Relaxed point defects in SrBaHgTe3 (Pnma)

Each is one defect in a periodic cell, named by the atoms that it adds and removes. Nearby atoms may have rearranged, and its site needn't be the most stable one. Unless it was free, the lattice is the bulk crystal's, which may come from another functional.

One Te vacancy (Ba12Hg12Sr12Te35, charge +2), relaxed in r2SCAN+rVV10:
71
Lattice="9.7464 0 0 0 13.8873 0 0 0 19.0803" pbc="T T T"
Ba 7.477 1.157 0.632
Ba 7.331 5.834 0.559
Ba 7.332 10.367 0.565
Te 0.968 5.814 1.493
Te 0.971 10.377 1.492
Hg 3.876 1.156 1.709
Te 1.152 1.157 1.884
Te 5.015 8.097 1.93
Te 5.217 3.518 2.109
Te 5.215 12.679 2.105
Hg 3.552 5.76 2.56
Hg 3.554 10.43 2.562
Sr 0.46 3.676 4.087
Sr 0.458 12.532 4.087
Te 7.814 1.169 4.168
Te 7.779 5.944 4.177
Sr 0.732 8.103 4.177
Te 7.78 10.271 4.181
Te 2.934 5.644 5.348
Te 2.931 10.568 5.347
Sr 5.749 3.643 5.445
Sr 5.413 8.104 5.416
Sr 5.75 12.564 5.443
Hg 8.495 5.819 6.937
Hg 8.491 10.375 6.942
Hg 8.323 1.155 6.958
Te 0.187 3.411 7.527
Te 0.187 12.786 7.523
Te 0.235 8.097 7.651
Te 5.607 1.149 7.815
Te 5.913 5.81 8.06
Te 5.909 10.383 8.059
Ba 2.487 5.762 8.931
Ba 2.485 10.445 8.927
Ba 2.353 1.16 9.133
Ba 7.207 3.434 10.146
Ba 7.208 12.762 10.145
Ba 7.261 8.096 10.232
Te 3.849 8.107 11.02
Te 3.861 3.478 11.09
Te 3.861 12.732 11.085
Te 9.548 5.754 11.392
Te 9.549 10.446 11.384
Te 9.5 1.157 11.49
Hg 1.255 8.099 12.129
Hg 1.253 3.474 12.207
Hg 1.254 12.725 12.206
Sr 4.26 1.146 13.737
Sr 4.256 5.787 13.708
Te 6.836 8.085 13.746
Sr 4.254 10.398 13.709
Te 6.844 3.44 13.763
Te 6.845 12.727 13.763
Te 1.996 3.446 14.912
Sr 9.132 5.78 14.898
Te 1.973 8.084 14.855
Sr 9.134 10.402 14.895
Te 1.993 12.722 14.913
Sr 9.127 1.147 14.961
Hg 6.109 3.448 16.467
Hg 6.13 8.102 16.469
Hg 6.112 12.749 16.468
Te 4.672 5.77 17.215
Te 4.67 10.427 17.222
Te 4.674 1.153 17.38
Te 8.75 8.101 17.521
Te 8.73 3.475 17.58
Te 8.731 12.73 17.583
Ba 2.303 3.503 18.447
Ba 2.382 8.096 18.418
Ba 2.303 12.69 18.449

One Te vacancy (Ba12Hg12Sr12Te35, charge -2), relaxed in r2SCAN+rVV10:
71
Lattice="9.7464 0 0 0 13.8873 0 0 0 19.0803" pbc="T T T"
Ba 7.385 1.167 0.635
Ba 7.377 5.797 0.63
Ba 7.371 10.419 0.629
Te 1.042 1.15 1.488
Te 1.038 5.771 1.479
Te 1.036 10.411 1.48
Te 5.067 3.473 1.889
Te 5.062 8.103 1.897
Te 5.066 12.736 1.889
Hg 3.608 1.16 2.648
Hg 3.605 5.775 2.645
Hg 3.604 10.429 2.641
Sr 0.657 8.108 4.137
Te 7.795 1.176 4.195
Sr 0.654 3.475 4.161
Te 7.813 5.793 4.213
Te 7.816 10.437 4.205
Sr 0.655 12.742 4.158
Te 2.921 1.173 5.389
Sr 5.518 3.487 5.407
Te 2.911 5.794 5.378
Sr 5.523 8.111 5.408
Te 2.914 10.434 5.376
Sr 5.523 12.729 5.409
Hg 8.493 1.158 6.938
Hg 8.505 5.785 6.992
Hg 8.507 10.413 6.986
Te 0.276 8.101 7.592
Te 0.219 3.451 7.679
Te 0.223 12.753 7.665
Te 5.897 5.799 8.036
Te 5.906 10.4 8.037
Te 5.91 1.149 8.059
Ba 2.501 10.449 9.049
Ba 2.53 1.164 9.088
Ba 2.504 5.765 9.055
Ba 7.234 3.487 10.231
Ba 7.38 8.095 10.238
Ba 7.255 12.715 10.24
Te 3.836 3.478 11.148
Te 3.913 8.114 11.088
Te 3.861 12.736 11.131
Te 9.627 5.746 11.412
Te 9.621 10.464 11.42
Hg 0.584 2.714 11.831
Hg 0.672 13.486 11.816
Hg 1.198 8.106 12.055
Sr 4.138 1.15 13.675
Te 6.927 3.374 13.726
Sr 4.171 5.731 13.675
Te 6.852 8.075 13.747
Sr 4.177 10.462 13.668
Te 6.917 12.777 13.732
Te 1.937 3.447 14.83
Sr 9.194 5.742 14.81
Sr 9.194 10.432 14.814
Te 1.94 12.722 14.832
Te 1.975 8.085 14.856
Sr 9.234 1.145 14.973
Hg 6.152 3.46 16.408
Hg 6.194 8.105 16.449
Hg 6.153 12.748 16.42
Te 4.736 5.783 17.208
Te 4.73 10.419 17.202
Te 4.735 1.159 17.26
Te 8.728 3.488 17.599
Te 8.767 8.112 17.597
Te 8.731 12.731 17.606
Ba 2.379 3.464 18.333
Ba 2.381 12.724 18.34
Ba 2.398 8.094 18.387

One Ba vacancy (Ba11Hg12Sr12Te36, charge -2), relaxed in r2SCAN+rVV10:
71
Lattice="9.7464 0 0 0 13.8873 0 0 0 19.0803" pbc="T T T"
Ba 7.366 1.166 0.655
Ba 7.361 5.805 0.666
Ba 7.361 10.412 0.665
Te 1.008 1.151 1.452
Te 1.012 5.78 1.496
Te 1.011 10.408 1.493
Te 5.025 3.465 1.823
Te 5.025 12.736 1.818
Te 5.026 8.103 1.867
Hg 3.604 5.764 2.633
Hg 3.601 10.439 2.634
Hg 3.571 1.155 2.701
Te 7.773 1.169 4.181
Sr 0.611 3.451 4.179
Te 7.772 5.8 4.208
Sr 0.6 8.108 4.179
Te 7.768 10.425 4.209
Sr 0.61 12.763 4.175
Te 2.883 5.803 5.346
Te 2.878 10.424 5.349
Te 2.885 1.169 5.369
Sr 5.472 3.447 5.386
Sr 5.507 8.105 5.387
Sr 5.469 12.764 5.385
Hg 8.306 1.154 7.029
Hg 8.578 5.654 6.97
Hg 8.573 10.545 6.972
Te 0.259 3.351 7.637
Te 0.205 8.099 7.644
Te 0.26 12.847 7.634
Te 5.734 1.153 8.038
Te 5.903 5.804 7.984
Te 5.9 10.384 7.984
Ba 2.509 5.654 8.936
Ba 2.509 10.554 8.937
Ba 7.255 3.457 10.075
Ba 7.299 8.097 10.134
Ba 7.258 12.738 10.071
Te 3.868 8.105 10.996
Te 3.935 3.459 11.124
Te 3.936 12.753 11.12
Te 9.566 5.749 11.443
Te 9.567 10.45 11.443
Te 9.363 1.154 11.645
Hg 1.32 3.328 11.978
Hg 1.322 12.872 11.981
Hg 1.275 8.1 12.087
Sr 4.253 1.153 13.68
Sr 4.249 5.751 13.673
Te 6.865 8.085 13.707
Sr 4.247 10.439 13.66
Te 6.898 3.473 13.756
Te 6.897 12.698 13.752
Te 1.943 3.461 14.862
Sr 9.153 5.766 14.904
Te 1.977 8.085 14.856
Sr 9.153 10.419 14.904
Te 1.944 12.714 14.861
Sr 9.129 1.15 15.01
Hg 6.133 3.487 16.441
Hg 6.148 8.104 16.42
Hg 6.131 12.715 16.438
Te 4.709 1.156 17.216
Te 4.701 5.804 17.228
Te 4.698 10.398 17.224
Te 8.717 3.502 17.611
Te 8.732 8.108 17.575
Te 8.716 12.718 17.611
Ba 2.372 3.468 18.407
Ba 2.364 8.095 18.436
Ba 2.371 12.723 18.409

One Sr vacancy (Ba12Hg12Sr11Te36, charge -2), relaxed in r2SCAN+rVV10:
71
Lattice="9.7464 0 0 0 13.8873 0 0 0 19.0803" pbc="T T T"
Ba 7.342 5.776 0.596
Ba 7.338 10.443 0.587
Ba 7.416 1.166 0.702
Te 1.039 1.151 1.538
Te 0.996 5.802 1.488
Te 0.996 10.391 1.486
Te 5.042 3.48 1.912
Te 5.065 8.105 1.897
Te 5.039 12.731 1.911
Hg 3.584 5.793 2.585
Hg 3.582 10.415 2.586
Hg 3.615 1.161 2.665
Sr 0.613 8.112 4.12
Te 7.773 1.178 4.223
Sr 0.633 3.486 4.158
Te 7.771 5.79 4.167
Te 7.767 10.447 4.164
Sr 0.63 12.739 4.159
Te 2.903 5.82 5.334
Te 2.901 10.42 5.334
Te 2.891 1.177 5.396
Sr 5.488 3.488 5.4
Sr 5.524 8.11 5.394
Sr 5.489 12.735 5.398
Hg 8.447 5.753 6.921
Hg 8.443 10.469 6.917
Hg 8.482 1.166 6.962
Te 0.206 3.473 7.641
Te 0.132 8.114 7.575
Te 0.206 12.745 7.643
Te 5.891 1.15 8.034
Te 5.886 5.766 8.046
Te 5.884 10.41 8.044
Ba 2.451 5.864 8.876
Ba 2.451 10.38 8.883
Ba 2.528 1.173 9.024
Ba 7.257 3.43 10.236
Ba 7.281 8.088 10.215
Ba 7.256 12.755 10.227
Te 3.9 3.627 10.922
Te 3.901 12.62 10.927
Te 3.87 8.125 11.028
Te 9.63 1.154 11.43
Te 9.607 5.746 11.383
Te 9.598 10.444 11.381
Hg 1.248 8.097 12.124
Hg 1.462 3.395 12.218
Hg 1.452 12.793 12.218
Te 6.969 3.579 13.722
Sr 4.253 5.695 13.689
Te 6.802 8.083 13.731
Sr 4.251 10.493 13.682
Te 6.98 12.583 13.717
Te 2.018 8.083 14.846
Sr 9.136 1.147 14.903
Te 1.887 3.562 14.941
Sr 9.126 5.812 14.95
Sr 9.125 10.356 14.944
Te 1.875 12.594 14.94
Hg 6 3.271 16.269
Hg 6.004 12.934 16.255
Hg 6.097 8.099 16.456
Te 4.725 5.74 17.227
Te 4.724 10.46 17.215
Te 4.719 1.153 17.532
Te 8.642 3.454 17.601
Te 8.733 8.106 17.589
Te 8.646 12.763 17.595
Ba 2.302 3.475 18.393
Ba 2.417 8.097 18.375
Ba 2.301 12.715 18.389

One Hg vacancy (Ba12Hg11Sr12Te36, charge -2), relaxed in r2SCAN+rVV10:
71
Lattice="9.7464 0 0 0 13.8873 0 0 0 19.0803" pbc="T T T"
Ba 7.422 1.159 0.669
Ba 7.295 5.734 0.672
Ba 7.294 10.469 0.673
Te 1.002 5.814 1.521
Te 1.002 10.38 1.522
Te 1.028 1.153 1.583
Te 5 3.35 1.89
Te 5.031 8.098 1.865
Te 4.998 12.852 1.888
Hg 3.665 5.68 2.568
Hg 3.67 10.518 2.563
Sr 0.732 3.391 4.121
Sr 0.613 8.104 4.141
Sr 0.732 12.815 4.126
Te 7.792 1.17 4.226
Te 7.772 5.783 4.197
Te 7.77 10.448 4.199
Te 2.923 1.168 5.336
Sr 5.417 3.408 5.273
Te 2.9 5.827 5.323
Sr 5.496 8.104 5.341
Te 2.902 10.382 5.32
Sr 5.412 12.802 5.269
Hg 8.492 1.16 6.927
Hg 8.467 5.782 6.904
Hg 8.464 10.422 6.906
Te 0.17 3.492 7.699
Te 0.169 8.104 7.688
Te 0.169 12.713 7.696
Te 5.874 5.781 8.035
Te 5.875 10.395 8.04
Te 5.902 1.144 8.051
Ba 2.502 1.164 8.814
Ba 2.503 5.79 8.875
Ba 2.503 10.428 8.873
Ba 7.251 12.717 10.15
Ba 7.251 3.465 10.151
Ba 7.25 8.089 10.165
Te 3.857 3.48 11.03
Te 3.857 8.108 11.041
Te 3.857 12.741 11.03
Te 9.561 1.153 11.417
Te 9.568 5.78 11.426
Te 9.564 10.417 11.424
Hg 1.278 3.457 12.179
Hg 1.263 8.101 12.158
Hg 1.278 12.738 12.178
Sr 4.251 1.151 13.677
Te 6.849 3.463 13.718
Sr 4.252 5.773 13.687
Te 6.845 8.087 13.734
Sr 4.252 10.417 13.687
Te 6.847 12.713 13.718
Sr 9.127 1.151 14.929
Te 1.986 3.459 14.905
Sr 9.122 5.778 14.947
Te 1.976 8.087 14.885
Sr 9.121 10.409 14.943
Te 1.983 12.712 14.905
Hg 6.162 3.471 16.487
Hg 6.129 8.101 16.496
Hg 6.162 12.736 16.488
Te 4.663 1.157 17.111
Te 4.645 5.774 17.15
Te 4.65 10.427 17.153
Te 8.757 12.716 17.55
Te 8.754 3.488 17.551
Te 8.718 8.106 17.589
Ba 2.377 8.096 18.485
Ba 2.402 3.415 18.603
Ba 2.4 12.782 18.6

One interstitial Te atom (Ba12Hg12Sr12Te37, charge -2), relaxed in r2SCAN+rVV10:
73
Lattice="9.7464 0 0 0 13.8873 0 0 0 19.0803" pbc="T T T"
Ba 7.246 1.188 0.373
Ba 7.222 10.424 0.38
Ba 7.444 5.743 0.62
Te 0.968 1.876 1.387
Te 1.044 5.839 1.48
Te 1.089 9.89 1.524
Te 8.89 12.746 1.831
Te 5.103 3.42 1.947
Te 5.212 8.061 1.955
Te 4.939 12.768 2.009
Hg 3.639 5.765 2.534
Hg 3.334 1.127 2.575
Hg 3.587 10.355 2.581
Sr 0.632 3.512 4.242
Te 7.805 5.772 4.218
Sr 0.649 8.058 4.225
Te 7.847 1.231 4.357
Te 7.809 10.3 4.368
Sr 0.591 12.664 4.585
Te 2.952 5.78 5.326
Te 2.922 1.178 5.397
Sr 5.526 3.451 5.414
Sr 5.529 8.082 5.444
Te 2.97 10.377 5.402
Sr 5.557 12.726 5.424
Hg 8.526 5.776 6.919
Hg 8.452 1.224 7.033
Hg 8.44 10.33 7.041
Te 0.195 3.508 7.823
Te 0.2 8.053 7.799
Te 0.072 12.718 7.908
Te 5.826 1.144 8.131
Te 5.914 5.761 8.051
Te 5.834 10.396 8.153
Ba 2.467 1.15 8.892
Ba 2.548 5.785 8.874
Ba 2.474 10.416 8.89
Ba 7.225 3.46 10.208
Ba 7.232 8.078 10.196
Ba 7.148 12.72 10.241
Te 3.844 3.48 11.027
Te 3.835 8.09 11.038
Te 3.752 12.731 11.036
Te 9.557 1.147 11.377
Te 9.538 5.784 11.427
Te 9.557 10.409 11.376
Hg 1.243 3.471 12.113
Hg 1.238 8.097 12.151
Hg 1.199 12.721 12.288
Sr 4.22 1.138 13.636
Sr 4.219 10.415 13.63
Te 6.806 3.453 13.708
Sr 4.248 5.782 13.662
Te 6.827 8.103 13.693
Te 6.761 12.711 13.669
Sr 9.144 1.169 14.782
Te 1.984 3.482 14.826
Sr 9.148 10.395 14.794
Sr 9.081 5.787 14.887
Te 1.98 8.058 14.861
Te 2.065 12.714 14.931
Hg 6.13 3.324 16.484
Hg 6.149 8.308 16.455
Hg 6.075 12.759 16.461
Te 4.493 1.098 17.11
Te 4.862 5.829 17.088
Te 4.504 10.514 17.098
Te 8.756 12.735 17.119
Te 8.78 3.497 17.439
Te 8.765 8.091 17.493
Ba 2.54 3.671 18.3
Ba 2.513 8.015 18.373
Ba 1.943 12.779 18.977

One interstitial Ba atom (Ba13Hg12Sr12Te36, charge +2), relaxed in r2SCAN+rVV10:
73
Lattice="9.7464 0 0 0 13.8873 0 0 0 19.0803" pbc="T T T"
Ba 6.994 1.433 0.197
Ba 6.991 10.147 0.188
Ba 7.37 5.795 0.618
Te 1.039 1.256 1.411
Te 0.986 5.789 1.45
Te 1.028 10.311 1.378
Te 5.1 12.726 1.829
Te 5.033 3.501 1.974
Te 5.04 8.083 1.976
Ba 8.591 12.729 2.056
Hg 3.574 1.132 2.612
Hg 3.522 5.793 2.616
Hg 3.548 10.435 2.597
Sr 0.704 3.525 4.137
Sr 0.703 8.071 4.134
Te 7.846 5.798 4.167
Te 7.916 1.202 4.299
Te 7.918 10.396 4.306
Sr 0.947 12.752 4.918
Te 3.069 1.246 5.38
Sr 5.601 3.539 5.441
Te 2.96 5.804 5.363
Sr 5.596 8.054 5.444
Te 3.067 10.37 5.37
Sr 5.616 12.737 5.516
Hg 8.51 5.791 6.917
Hg 8.533 1.157 7.086
Hg 8.541 10.427 7.092
Te 0.257 3.486 7.603
Te 0.262 8.093 7.598
Te 5.925 5.779 8.023
Te 0.177 12.739 8.013
Te 5.929 1.129 8.082
Te 5.93 10.435 8.078
Ba 2.557 1.219 8.941
Ba 2.531 5.791 8.901
Ba 2.557 10.371 8.933
Ba 7.314 3.483 10.131
Ba 7.312 8.079 10.129
Ba 7.209 12.728 10.318
Te 3.922 3.511 11.021
Te 3.919 8.077 11.015
Te 3.844 12.738 11.038
Te 9.615 5.782 11.343
Te 9.604 1.181 11.389
Te 9.598 10.391 11.386
Hg 1.319 3.491 12.115
Hg 1.315 8.082 12.105
Hg 1.24 12.729 12.143
Sr 4.232 1.156 13.562
Te 6.894 3.438 13.632
Sr 4.281 5.773 13.639
Te 6.891 8.071 13.626
Sr 4.229 10.394 13.557
Te 6.881 12.699 13.772
Sr 9.163 1.179 14.835
Te 2.012 3.466 14.835
Sr 9.174 5.77 14.788
Te 2.011 8.056 14.827
Sr 9.16 10.351 14.825
Te 1.911 12.703 14.873
Hg 6.155 3.53 16.298
Hg 6.14 8.055 16.293
Hg 6.078 12.736 16.442
Te 4.567 1.204 16.945
Te 4.557 10.375 16.941
Te 4.748 5.785 17.215
Te 8.743 8.032 17.446
Te 8.755 3.544 17.456
Te 8.649 12.735 17.643
Ba 2.383 3.531 18.366
Ba 2.38 8.033 18.353
Ba 2.397 12.734 18.359

One interstitial Sr atom (Ba12Hg12Sr13Te36, charge +2), relaxed in r2SCAN+rVV10:
73
Lattice="9.7464 0 0 0 13.8873 0 0 0 19.0803" pbc="T T T"
Ba 7.003 10.134 0.24
Ba 7.006 1.448 0.254
Ba 7.349 5.793 0.612
Te 0.964 5.788 1.44
Te 1.005 10.378 1.414
Te 1.027 1.178 1.455
Te 5.176 12.724 1.863
Te 5.005 3.507 1.973
Te 5.002 8.075 1.97
Sr 8.622 12.73 2.064
Hg 3.595 1.107 2.608
Hg 3.488 5.789 2.624
Hg 3.558 10.459 2.589
Sr 0.7 3.521 4.134
Sr 0.7 8.077 4.134
Te 7.916 1.152 4.215
Te 7.84 5.801 4.158
Te 7.932 10.453 4.224
Sr 0.981 12.759 4.857
Te 3.076 1.257 5.376
Sr 5.608 3.536 5.429
Te 2.956 5.809 5.37
Sr 5.604 8.062 5.431
Te 3.074 10.367 5.364
Sr 5.629 12.739 5.491
Hg 8.504 5.792 6.912
Hg 8.529 1.148 7.017
Hg 8.537 10.438 7.025
Te 0.242 3.477 7.588
Te 0.246 8.104 7.586
Te 5.921 5.777 8.021
Te 0.177 12.738 7.964
Te 5.945 1.125 8.065
Te 5.944 10.439 8.061
Ba 2.559 1.209 8.929
Ba 2.521 5.792 8.896
Ba 2.56 10.38 8.922
Ba 7.311 3.478 10.128
Ba 7.308 8.084 10.125
Ba 7.219 12.726 10.315
Te 3.918 3.505 11.016
Te 3.915 8.082 11.012
Te 3.855 12.738 11.044
Te 9.613 5.781 11.344
Te 9.608 1.176 11.381
Te 9.601 10.393 11.379
Hg 1.319 3.487 12.12
Hg 1.315 8.082 12.109
Hg 1.246 12.727 12.144
Sr 4.231 1.152 13.58
Te 6.883 3.441 13.637
Sr 4.276 5.772 13.638
Te 6.88 8.068 13.634
Sr 4.226 10.396 13.574
Te 6.883 12.7 13.795
Sr 9.154 1.19 14.832
Te 2.012 3.462 14.841
Sr 9.171 5.768 14.795
Te 2.01 8.057 14.833
Sr 9.153 10.341 14.819
Te 1.883 12.703 14.886
Hg 6.144 3.534 16.309
Hg 6.13 8.048 16.308
Hg 6.129 12.736 16.483
Te 4.584 1.199 16.971
Te 4.578 10.382 16.963
Te 4.712 5.783 17.212
Te 8.74 8.034 17.447
Te 8.747 3.54 17.46
Te 8.648 12.74 17.773
Ba 2.364 3.505 18.398
Ba 2.365 8.055 18.38
Ba 2.424 12.734 18.367

One interstitial Hg atom (Ba12Hg13Sr12Te36, charge +2), relaxed in r2SCAN+rVV10:
73
Lattice="9.7464 0 0 0 13.8873 0 0 0 19.0803" pbc="T T T"
Ba 7.343 1.252 0.448
Ba 7.353 10.337 0.474
Ba 7.375 5.784 0.571
Te 1.01 1.105 1.481
Te 1.017 5.779 1.457
Te 1.029 10.433 1.473
Te 4.977 12.726 1.802
Te 5.076 3.487 1.906
Te 5.104 8.077 1.922
Hg 3.577 1.243 2.609
Hg 3.586 5.787 2.576
Hg 3.593 10.314 2.608
Hg 7.347 12.776 3.351
Sr 0.741 3.554 4.08
Sr 0.725 8.029 4.07
Sr 0.96 12.711 4.081
Te 7.822 1.405 4.2
Te 7.792 5.792 4.163
Te 7.839 10.265 4.214
Te 2.909 5.808 5.344
Te 2.919 1.222 5.366
Sr 5.436 3.57 5.435
Sr 5.466 8.022 5.434
Te 2.93 10.347 5.367
Sr 5.186 12.727 5.836
Hg 8.417 5.783 6.926
Hg 8.466 1.13 7.074
Hg 8.47 10.454 7.124
Te 0.191 3.484 7.545
Te 0.19 8.094 7.53
Te 0.28 12.738 7.45
Te 5.873 1.19 8.069
Te 5.851 5.788 8.051
Te 5.869 10.371 8.074
Ba 2.458 5.797 8.942
Ba 2.432 1.207 8.986
Ba 2.425 10.385 8.984
Ba 7.281 3.497 10.179
Ba 7.278 8.065 10.188
Ba 7.259 12.73 10.204
Te 3.891 3.494 11.029
Te 3.888 8.104 11.029
Te 3.871 12.741 11
Te 9.562 1.164 11.395
Te 9.595 5.785 11.4
Te 9.555 10.406 11.395
Hg 1.277 12.727 12.098
Hg 1.309 3.47 12.155
Hg 1.305 8.103 12.153
Sr 4.271 1.157 13.662
Te 6.87 3.455 13.704
Sr 4.271 5.777 13.692
Te 6.866 8.083 13.711
Sr 4.269 10.398 13.668
Te 6.86 12.712 13.706
Te 1.976 12.711 14.817
Sr 9.14 1.157 14.876
Te 2.006 3.444 14.869
Sr 9.159 5.778 14.875
Te 2.003 8.089 14.869
Sr 9.137 10.394 14.88
Hg 6.159 3.473 16.414
Hg 6.159 8.086 16.425
Hg 6.117 12.721 16.408
Te 4.686 1.152 17.165
Te 4.71 5.776 17.197
Te 4.689 10.406 17.18
Te 8.772 3.51 17.511
Te 8.771 8.075 17.523
Te 8.71 12.732 17.549
Ba 2.309 12.719 18.284
Ba 2.398 3.456 18.419
Ba 2.405 8.09 18.413

Te in place of one Hg atom (Ba12Hg11Sr12Te37, charge +2), relaxed in r2SCAN+rVV10:
72
Lattice="9.7464 0 0 0 13.8873 0 0 0 19.0803" pbc="T T T"
Ba 7.195 1.173 0.605
Ba 7.442 5.844 0.564
Ba 7.432 10.374 0.562
Te 1.094 1.133 1.437
Te 1.008 5.761 1.492
Te 1.001 10.407 1.49
Te 5.014 3.673 1.912
Te 5.114 8.1 1.893
Te 5 12.537 1.909
Te 3.645 1.159 2.597
Hg 3.505 5.987 2.701
Hg 3.501 10.21 2.697
Te 7.723 1.161 4.113
Sr 0.486 12.611 4.138
Sr 0.484 3.587 4.155
Te 7.721 5.827 4.182
Sr 0.583 8.102 4.2
Te 7.717 10.378 4.179
Te 2.743 1.155 5.26
Te 2.859 5.759 5.397
Sr 5.455 8.101 5.439
Te 2.857 10.454 5.394
Sr 5.544 3.552 5.451
Sr 5.542 12.644 5.452
Hg 8.395 1.158 6.887
Hg 8.478 5.791 6.928
Hg 8.472 10.42 6.925
Te 0.191 3.432 7.596
Te 0.204 12.774 7.571
Te 0.178 8.107 7.655
Te 5.796 1.149 7.972
Te 5.886 5.775 8.041
Te 5.885 10.414 8.047
Ba 2.477 5.792 8.962
Ba 2.481 10.425 8.959
Ba 2.448 1.166 9.088
Ba 7.262 3.45 10.154
Ba 7.258 8.093 10.166
Ba 7.269 12.742 10.151
Te 3.879 8.111 11.042
Te 3.903 3.497 11.084
Te 3.907 12.724 11.085
Te 9.564 5.784 11.406
Te 9.566 10.413 11.401
Te 9.551 1.155 11.469
Hg 1.284 3.487 12.131
Hg 1.285 12.711 12.128
Hg 1.295 8.097 12.162
Sr 4.279 1.15 13.712
Sr 4.29 5.79 13.704
Te 6.887 8.085 13.7
Sr 4.29 10.399 13.703
Te 6.889 3.451 13.757
Te 6.891 12.719 13.765
Te 1.983 3.46 14.862
Sr 9.161 5.784 14.888
Te 2.027 8.085 14.883
Sr 9.164 10.396 14.876
Te 1.98 12.71 14.861
Sr 9.15 1.151 14.951
Hg 6.204 8.087 16.406
Hg 6.165 3.452 16.452
Hg 6.185 12.747 16.465
Te 4.673 1.15 17.249
Te 4.763 5.792 17.223
Te 4.78 10.396 17.218
Te 8.806 8.116 17.516
Te 8.75 3.417 17.643
Te 8.761 12.82 17.672
Ba 2.392 3.548 18.317
Ba 2.402 12.619 18.314
Ba 2.43 8.091 18.448
